Relaxed structures from a DFT study of the reaction Si2H6(g) → SiH3* + SiH3* (dissociative adsorption) at neighbouring atoms of two dimers in one row (bare Ge and bare Ge) on otherwise H-covered Si(001)-2×1

They can include metastable forms and reference structures, such as a clean host or a free molecule. Learned potentials proposed many of the starting structures, and made any amorphous part.

A slab (Ge2H52Si112), relaxed in r2SCAN+rVV10 with the first 64 atoms held:
166
Lattice="15.3748 0 0 0 15.3748 0 0 0 27.5" pbc="T T F"
H 1.922 0.789 6
H 5.766 0.789 6
H 9.609 0.789 6
H 13.453 0.789 6
H 1.922 3.055 6
H 5.766 3.055 6
H 9.609 3.055 6
H 13.453 3.055 6
H 1.922 4.633 6
H 5.766 4.633 6
H 9.609 4.633 6
H 13.453 4.633 6
H 1.922 6.899 6
H 5.766 6.899 6
H 9.609 6.899 6
H 13.453 6.899 6
H 1.922 8.476 6
H 5.766 8.476 6
H 9.609 8.476 6
H 13.453 8.476 6
H 1.922 10.742 6
H 5.766 10.742 6
H 9.609 10.742 6
H 13.453 10.742 6
H 1.922 12.32 6
H 5.766 12.32 6
H 9.609 12.32 6
H 13.453 12.32 6
H 1.922 14.586 6
H 5.766 14.586 6
H 9.609 14.586 6
H 13.453 14.586 6
Si 1.922 1.922 6.968
Si 5.766 1.922 6.968
Si 9.609 1.922 6.968
Si 13.453 1.922 6.968
Si 1.922 5.766 6.968
Si 5.766 5.766 6.968
Si 9.609 5.766 6.968
Si 13.453 5.766 6.968
Si 1.922 9.609 6.968
Si 5.766 9.609 6.968
Si 9.609 9.609 6.968
Si 13.453 9.609 6.968
Si 1.922 13.453 6.968
Si 5.766 13.453 6.968
Si 9.609 13.453 6.968
Si 13.453 13.453 6.968
Si 0 1.922 8.327
Si 3.844 1.922 8.327
Si 7.687 1.922 8.327
Si 11.531 1.922 8.327
Si 0 5.766 8.327
Si 3.844 5.766 8.327
Si 7.687 5.766 8.327
Si 11.531 5.766 8.327
Si 0 9.609 8.327
Si 3.844 9.609 8.327
Si 7.687 9.609 8.327
Si 11.531 9.609 8.327
Si 0 13.453 8.327
Si 3.844 13.453 8.327
Si 7.687 13.453 8.327
Si 11.531 13.453 8.327
Si 3.881 -0.001 9.688
Si 7.657 0 9.687
Si 11.562 0 9.686
Si 15.341 0 9.685
Si 3.869 3.842 9.678
Si 7.651 3.845 9.683
Si 11.563 3.845 9.684
Si 15.341 3.843 9.681
Si 3.878 7.688 9.684
Si 7.658 7.687 9.684
Si 11.568 7.686 9.682
Si 15.343 7.688 9.683
Si 3.875 11.534 9.681
Si 7.654 11.53 9.687
Si 11.563 11.531 9.686
Si 15.342 11.532 9.684
Si 1.918 3.84 10.958
Si 9.605 3.836 10.96
Si 1.923 7.69 10.959
Si 9.614 7.698 10.958
Si 1.923 11.533 10.957
Si 9.609 11.544 10.962
Si 1.923 15.372 10.957
Si 9.61 15.362 10.965
Si 5.756 3.83 11.114
Si 13.453 3.837 11.123
Si 5.769 7.696 11.124
Si 13.455 7.692 11.125
Si 5.758 11.546 11.122
Si 13.455 11.539 11.124
Si 5.77 15.364 11.134
Si 13.452 15.37 11.126
Si 1.921 1.918 12.274
Si 9.608 1.914 12.275
Si 1.917 5.764 12.27
Si 9.619 5.772 12.271
Si 1.927 9.612 12.275
Si 9.626 9.616 12.281
Si 9.591 13.45 12.3
Si 1.924 13.452 12.277
Si 5.764 1.917 12.527
Si 13.451 1.917 12.527
Si 5.734 5.757 12.5
Si 13.462 5.762 12.515
Si 5.766 9.623 12.517
Si 13.458 9.618 12.522
Si 13.439 13.454 12.536
Si 5.795 13.45 12.551
Si 7.755 5.682 13.734
Si 7.787 9.816 13.743
Si 0.107 1.917 13.767
Si 3.733 1.917 13.767
Si 7.795 1.9 13.768
Si 11.42 1.908 13.768
Si 0.109 5.763 13.767
Si 3.723 5.761 13.768
Si 11.439 5.752 13.765
Si 0.111 9.615 13.764
Si 3.741 9.616 13.769
Si 11.441 9.667 13.776
Si 7.811 13.378 13.82
Si 11.41 13.432 13.78
Si 0.105 13.452 13.764
Si 3.745 13.451 13.763
Ge 8.467 7.749 14.67
Si 0.714 3.839 14.986
Si 3.122 3.837 14.987
Si 8.417 3.812 14.993
Si 10.822 3.834 14.988
Si 0.713 7.69 14.979
Si 3.12 7.689 14.979
Si 10.901 7.708 14.952
Si 0.72 11.534 14.988
Si 3.129 11.536 14.989
Si 10.757 11.543 15.029
Si 8.389 15.347 14.98
Si 0.718 15.37 14.986
Si 3.127 15.368 14.986
Si 10.8 15.362 14.987
Ge 8.272 11.545 15.385
H 0.183 -0.001 16.38
H 3.661 0.001 16.38
H 7.87 0.014 16.38
H 11.338 0.007 16.38
H 0.179 3.844 16.38
H 3.659 3.846 16.381
H 11.35 3.847 16.384
H 7.867 3.853 16.381
H 0.184 7.687 16.376
H 3.64 7.675 16.38
H 11.251 7.687 16.403
H 0.183 11.528 16.382
H 3.665 11.53 16.384
H 11.457 11.531 16.352
H 7.978 7.825 16.497
H 5.951 9.156 16.508
Si 6.954 8.549 17.412
H 6.354 7.394 18.128
H 9.544 10.18 18.224
Si 8.177 10.017 18.767
H 7.462 11.31 18.842
H 8.27 9.409 20.122

A slab (Ge2H52Si112), relaxed in r2SCAN+rVV10 with the first 64 atoms held:
166
Lattice="15.3748 0 0 0 15.3748 0 0 0 27.5" pbc="T T F"
H 1.922 0.789 6
H 5.766 0.789 6
H 9.609 0.789 6
H 13.453 0.789 6
H 1.922 3.055 6
H 5.766 3.055 6
H 9.609 3.055 6
H 13.453 3.055 6
H 1.922 4.633 6
H 5.766 4.633 6
H 9.609 4.633 6
H 13.453 4.633 6
H 1.922 6.899 6
H 5.766 6.899 6
H 9.609 6.899 6
H 13.453 6.899 6
H 1.922 8.476 6
H 5.766 8.476 6
H 9.609 8.476 6
H 13.453 8.476 6
H 1.922 10.742 6
H 5.766 10.742 6
H 9.609 10.742 6
H 13.453 10.742 6
H 1.922 12.32 6
H 5.766 12.32 6
H 9.609 12.32 6
H 13.453 12.32 6
H 1.922 14.586 6
H 5.766 14.586 6
H 9.609 14.586 6
H 13.453 14.586 6
Si 1.922 1.922 6.968
Si 5.766 1.922 6.968
Si 9.609 1.922 6.968
Si 13.453 1.922 6.968
Si 1.922 5.766 6.968
Si 5.766 5.766 6.968
Si 9.609 5.766 6.968
Si 13.453 5.766 6.968
Si 1.922 9.609 6.968
Si 5.766 9.609 6.968
Si 9.609 9.609 6.968
Si 13.453 9.609 6.968
Si 1.922 13.453 6.968
Si 5.766 13.453 6.968
Si 9.609 13.453 6.968
Si 13.453 13.453 6.968
Si 0 1.922 8.327
Si 3.844 1.922 8.327
Si 7.687 1.922 8.327
Si 11.531 1.922 8.327
Si 0 5.766 8.327
Si 3.844 5.766 8.327
Si 7.687 5.766 8.327
Si 11.531 5.766 8.327
Si 0 9.609 8.327
Si 3.844 9.609 8.327
Si 7.687 9.609 8.327
Si 11.531 9.609 8.327
Si 0 13.453 8.327
Si 3.844 13.453 8.327
Si 7.687 13.453 8.327
Si 11.531 13.453 8.327
Si 3.875 0 9.682
Si 7.654 -0.001 9.685
Si 11.567 0 9.68
Si 15.345 0.001 9.682
Si 3.874 3.843 9.681
Si 7.655 3.844 9.684
Si 11.567 3.844 9.68
Si 15.344 3.843 9.682
Si 3.875 7.687 9.683
Si 7.656 7.689 9.689
Si 11.559 7.688 9.687
Si 15.342 7.687 9.682
Si 3.875 11.532 9.684
Si 7.657 11.53 9.689
Si 11.56 11.53 9.687
Si 15.343 11.532 9.683
Si 1.923 -0.001 10.959
Si 9.614 0.002 10.952
Si 1.922 3.842 10.958
Si 9.613 3.845 10.954
Si 1.921 7.686 10.958
Si 9.606 7.692 10.973
Si 1.922 11.532 10.96
Si 9.608 11.527 10.972
Si 5.762 0.001 11.124
Si 13.456 0.004 11.119
Si 5.761 3.84 11.121
Si 13.456 3.841 11.121
Si 5.763 7.686 11.127
Si 13.453 7.683 11.122
Si 5.763 11.534 11.126
Si 13.454 11.533 11.123
Si 1.923 1.921 12.275
Si 9.613 1.923 12.266
Si 1.921 5.765 12.274
Si 9.613 5.766 12.278
Si 1.92 9.608 12.273
Si 9.621 9.61 12.311
Si 1.923 13.453 12.277
Si 9.615 13.454 12.274
Si 5.763 1.922 12.526
Si 13.454 1.922 12.524
Si 5.756 5.76 12.522
Si 13.455 5.76 12.522
Si 5.745 9.611 12.526
Si 13.459 9.607 12.517
Si 5.756 13.455 12.528
Si 13.455 13.46 12.518
Si 0.109 1.921 13.767
Si 3.734 1.92 13.77
Si 7.799 1.923 13.756
Si 11.423 1.922 13.762
Si 7.783 5.728 13.752
Si 0.107 5.763 13.765
Si 3.73 5.764 13.77
Si 11.431 5.76 13.767
Si 0.105 9.605 13.761
Si 3.723 9.608 13.778
Si 7.762 9.607 13.769
Si 11.454 9.606 13.784
Si 0.104 13.457 13.762
Si 3.731 13.452 13.78
Si 7.789 13.49 13.751
Si 11.432 13.46 13.763
Si 0.714 0 14.988
Si 3.122 0.001 14.995
Si 8.407 0.016 14.981
Si 10.814 0.003 14.985
Si 0.715 3.842 14.987
Si 3.124 3.842 14.989
Si 8.405 3.83 14.984
Si 10.813 3.841 14.987
Si 0.711 7.685 14.985
Si 3.12 7.684 14.993
Ge 8.408 7.672 14.99
Si 10.862 7.681 14.993
Si 0.695 11.531 14.978
Si 3.098 11.53 14.988
Ge 8.421 11.546 14.982
Si 10.873 11.536 14.991
H 5.754 9.753 16.063
H 5.828 13.194 16.243
H 0.174 -0.001 16.38
H 3.655 0.004 16.39
H 7.866 0.023 16.372
H 11.349 0.006 16.379
H 0.178 3.843 16.38
H 3.659 3.844 16.383
H 7.864 3.831 16.375
H 11.348 3.837 16.38
H 0.172 7.686 16.378
H 3.65 7.683 16.388
H 11.389 7.669 16.389
H 0.16 11.529 16.372
H 3.596 11.522 16.397
H 11.4 11.551 16.386
Si 6.263 10.225 17.379
H 7.65 9.71 17.546
Si 6.176 12.565 17.546
H 7.492 13.097 17.986
H 5.409 9.611 18.434
H 5.146 12.981 18.537

A slab (Ge2H52Si112), relaxed in r2SCAN+rVV10 with the first 64 atoms held:
166
Lattice="15.3748 0 0 0 15.3748 0 0 0 27.5" pbc="T T F"
H 1.922 0.789 6
H 5.766 0.789 6
H 9.609 0.789 6
H 13.453 0.789 6
H 1.922 3.055 6
H 5.766 3.055 6
H 9.609 3.055 6
H 13.453 3.055 6
H 1.922 4.633 6
H 5.766 4.633 6
H 9.609 4.633 6
H 13.453 4.633 6
H 1.922 6.899 6
H 5.766 6.899 6
H 9.609 6.899 6
H 13.453 6.899 6
H 1.922 8.476 6
H 5.766 8.476 6
H 9.609 8.476 6
H 13.453 8.476 6
H 1.922 10.742 6
H 5.766 10.742 6
H 9.609 10.742 6
H 13.453 10.742 6
H 1.922 12.32 6
H 5.766 12.32 6
H 9.609 12.32 6
H 13.453 12.32 6
H 1.922 14.586 6
H 5.766 14.586 6
H 9.609 14.586 6
H 13.453 14.586 6
Si 1.922 1.922 6.968
Si 5.766 1.922 6.968
Si 9.609 1.922 6.968
Si 13.453 1.922 6.968
Si 1.922 5.766 6.968
Si 5.766 5.766 6.968
Si 9.609 5.766 6.968
Si 13.453 5.766 6.968
Si 1.922 9.609 6.968
Si 5.766 9.609 6.968
Si 9.609 9.609 6.968
Si 13.453 9.609 6.968
Si 1.922 13.453 6.968
Si 5.766 13.453 6.968
Si 9.609 13.453 6.968
Si 13.453 13.453 6.968
Si 0 1.922 8.327
Si 3.844 1.922 8.327
Si 7.687 1.922 8.327
Si 11.531 1.922 8.327
Si 0 5.766 8.327
Si 3.844 5.766 8.327
Si 7.687 5.766 8.327
Si 11.531 5.766 8.327
Si 0 9.609 8.327
Si 3.844 9.609 8.327
Si 7.687 9.609 8.327
Si 11.531 9.609 8.327
Si 0 13.453 8.327
Si 3.844 13.453 8.327
Si 7.687 13.453 8.327
Si 11.531 13.453 8.327
Si 3.875 0.001 9.682
Si 7.655 -0.001 9.684
Si 11.567 0 9.681
Si 15.344 0.001 9.682
Si 3.875 3.843 9.682
Si 7.654 3.845 9.684
Si 11.566 3.843 9.679
Si 15.345 3.842 9.681
Si 3.876 7.687 9.684
Si 7.657 7.689 9.689
Si 11.56 7.689 9.688
Si 15.343 7.687 9.683
Si 3.876 11.531 9.684
Si 7.656 11.529 9.689
Si 11.558 11.53 9.687
Si 15.343 11.532 9.682
Si 1.922 0 10.958
Si 9.613 -0.001 10.955
Si 1.922 3.843 10.958
Si 9.612 3.843 10.953
Si 1.922 7.687 10.959
Si 9.607 7.693 10.974
Si 1.922 11.531 10.958
Si 9.606 11.526 10.974
Si 5.762 0.003 11.121
Si 13.456 0.002 11.12
Si 5.761 3.842 11.123
Si 13.456 3.838 11.116
Si 5.764 7.686 11.127
Si 13.454 7.686 11.122
Si 5.763 11.531 11.129
Si 13.454 11.535 11.12
Si 1.922 1.922 12.274
Si 9.611 1.922 12.268
Si 1.921 5.764 12.274
Si 9.613 5.765 12.276
Si 1.922 9.61 12.275
Si 9.622 9.61 12.315
Si 1.921 13.453 12.274
Si 9.612 13.452 12.279
Si 5.763 1.922 12.527
Si 13.454 1.921 12.524
Si 5.755 5.763 12.526
Si 13.456 5.755 12.513
Si 5.746 9.607 12.53
Si 13.461 9.613 12.516
Si 5.756 13.458 12.522
Si 13.457 13.459 12.521
Si 0.108 1.921 13.766
Si 3.733 1.922 13.769
Si 7.798 1.923 13.759
Si 11.423 1.922 13.763
Si 7.784 5.728 13.754
Si 0.103 5.759 13.759
Si 3.728 5.765 13.775
Si 11.436 5.755 13.758
Si 0.106 9.613 13.76
Si 3.724 9.606 13.782
Si 7.763 9.614 13.775
Si 11.458 9.614 13.784
Si 0.108 13.454 13.766
Si 3.731 13.453 13.77
Si 7.783 13.491 13.754
Si 11.432 13.459 13.765
Si 0.716 0 14.987
Si 3.124 0 14.989
Si 8.406 0.015 14.984
Si 10.814 0.003 14.986
Si 0.713 3.843 14.986
Si 3.122 3.841 14.991
Si 8.407 3.83 14.986
Si 10.815 3.842 14.985
Si 0.693 7.685 14.975
Si 3.095 7.683 14.988
Ge 8.434 7.674 14.973
Si 10.883 7.678 14.982
Si 0.713 11.532 14.986
Si 3.122 11.533 14.994
Ge 8.409 11.549 14.996
Si 10.864 11.54 14.993
H 5.87 9.35 16.281
H 0.179 0 16.38
H 3.659 0.001 16.383
H 7.865 0.012 16.376
H 11.349 0.007 16.379
H 0.175 3.844 16.379
H 3.656 3.841 16.385
H 7.866 3.828 16.377
H 11.351 3.842 16.379
H 0.156 7.685 16.368
H 3.584 7.68 16.397
H 11.398 7.66 16.382
H 0.172 11.53 16.378
H 3.654 11.536 16.389
H 11.391 11.555 16.388
H 6.066 7.074 17.094
H 9.187 9.73 17.168
Si 6.227 8.506 17.453
Si 8.412 8.961 18.182
H 9.136 7.701 18.49
H 5.253 8.815 18.537
H 8.371 9.787 19.42

A slab (Ge2H52Si112), relaxed in r2SCAN+rVV10 with the first 64 atoms held:
166
Lattice="15.3748 0 0 0 15.3748 0 0 0 27.5" pbc="T T F"
H 1.922 0.789 6
H 5.766 0.789 6
H 9.609 0.789 6
H 13.453 0.789 6
H 1.922 3.055 6
H 5.766 3.055 6
H 9.609 3.055 6
H 13.453 3.055 6
H 1.922 4.633 6
H 5.766 4.633 6
H 9.609 4.633 6
H 13.453 4.633 6
H 1.922 6.899 6
H 5.766 6.899 6
H 9.609 6.899 6
H 13.453 6.899 6
H 1.922 8.476 6
H 5.766 8.476 6
H 9.609 8.476 6
H 13.453 8.476 6
H 1.922 10.742 6
H 5.766 10.742 6
H 9.609 10.742 6
H 13.453 10.742 6
H 1.922 12.32 6
H 5.766 12.32 6
H 9.609 12.32 6
H 13.453 12.32 6
H 1.922 14.586 6
H 5.766 14.586 6
H 9.609 14.586 6
H 13.453 14.586 6
Si 1.922 1.922 6.968
Si 5.766 1.922 6.968
Si 9.609 1.922 6.968
Si 13.453 1.922 6.968
Si 1.922 5.766 6.968
Si 5.766 5.766 6.968
Si 9.609 5.766 6.968
Si 13.453 5.766 6.968
Si 1.922 9.609 6.968
Si 5.766 9.609 6.968
Si 9.609 9.609 6.968
Si 13.453 9.609 6.968
Si 1.922 13.453 6.968
Si 5.766 13.453 6.968
Si 9.609 13.453 6.968
Si 13.453 13.453 6.968
Si 0 1.922 8.327
Si 3.844 1.922 8.327
Si 7.687 1.922 8.327
Si 11.531 1.922 8.327
Si 0 5.766 8.327
Si 3.844 5.766 8.327
Si 7.687 5.766 8.327
Si 11.531 5.766 8.327
Si 0 9.609 8.327
Si 3.844 9.609 8.327
Si 7.687 9.609 8.327
Si 11.531 9.609 8.327
Si 0 13.453 8.327
Si 3.844 13.453 8.327
Si 7.687 13.453 8.327
Si 11.531 13.453 8.327
Si 3.875 0.001 9.682
Si 7.655 -0.001 9.684
Si 11.566 0 9.68
Si 15.344 0.001 9.681
Si 3.874 3.843 9.681
Si 7.655 3.844 9.684
Si 11.567 3.844 9.681
Si 15.344 3.843 9.682
Si 3.876 7.687 9.684
Si 7.657 7.689 9.689
Si 11.56 7.688 9.687
Si 15.342 7.687 9.683
Si 3.876 11.531 9.684
Si 7.656 11.529 9.689
Si 11.559 11.53 9.688
Si 15.342 11.531 9.683
Si 1.922 0.001 10.957
Si 9.613 0 10.954
Si 1.922 3.843 10.958
Si 9.612 3.843 10.954
Si 1.922 7.687 10.958
Si 9.607 7.693 10.974
Si 1.921 11.531 10.959
Si 9.606 11.525 10.975
Si 5.762 0.003 11.122
Si 13.456 0.004 11.118
Si 5.762 3.84 11.121
Si 13.456 3.841 11.12
Si 5.764 7.687 11.127
Si 13.454 7.684 11.122
Si 5.763 11.533 11.127
Si 13.454 11.532 11.123
Si 1.922 1.922 12.274
Si 9.611 1.922 12.268
Si 1.921 5.765 12.273
Si 9.614 5.766 12.276
Si 1.922 9.609 12.275
Si 9.622 9.609 12.315
Si 1.921 13.454 12.273
Si 9.613 13.453 12.277
Si 5.764 1.922 12.526
Si 13.454 1.922 12.524
Si 5.756 5.761 12.522
Si 13.457 5.759 12.519
Si 5.748 9.611 12.529
Si 13.461 9.607 12.519
Si 5.756 13.457 12.523
Si 13.456 13.461 12.517
Si 0.109 1.922 13.766
Si 3.734 1.922 13.768
Si 7.798 1.921 13.759
Si 11.423 1.922 13.763
Si 7.784 5.728 13.751
Si 0.108 5.764 13.765
Si 3.731 5.765 13.769
Si 11.433 5.759 13.763
Si 0.108 9.607 13.763
Si 3.726 9.61 13.779
Si 7.764 9.611 13.776
Si 11.456 9.607 13.787
Si 0.105 13.457 13.762
Si 3.73 13.454 13.771
Si 7.784 13.491 13.752
Si 11.434 13.461 13.762
Si 0.715 0.001 14.986
Si 3.123 0.002 14.989
Si 8.406 0.013 14.984
Si 10.814 0.002 14.985
Si 0.716 3.843 14.986
Si 3.124 3.843 14.988
Si 8.406 3.83 14.984
Si 10.814 3.841 14.985
Si 0.712 7.686 14.985
Si 3.12 7.684 14.992
Ge 8.411 7.669 14.99
Si 10.865 7.677 14.99
Si 0.703 11.533 14.98
Si 3.107 11.535 14.988
Si 10.872 11.54 14.988
Ge 8.421 11.55 14.988
H 5.81 9.656 16.154
H 0.177 -0.001 16.379
H 3.658 0.001 16.383
H 7.866 0.009 16.376
H 11.35 0.004 16.379
H 0.179 3.843 16.379
H 3.659 3.844 16.382
H 7.865 3.834 16.375
H 11.349 3.84 16.379
H 0.174 7.686 16.378
H 3.649 7.679 16.388
H 11.39 7.66 16.386
H 0.166 11.533 16.373
H 3.617 11.543 16.391
H 11.397 11.558 16.385
H 9.302 9.6 17.26
Si 6.144 10.146 17.519
H 6.109 11.631 17.525
Si 8.224 9.364 18.256
H 5.09 9.656 18.448
H 8.172 7.916 18.581
H 8.58 10.104 19.497
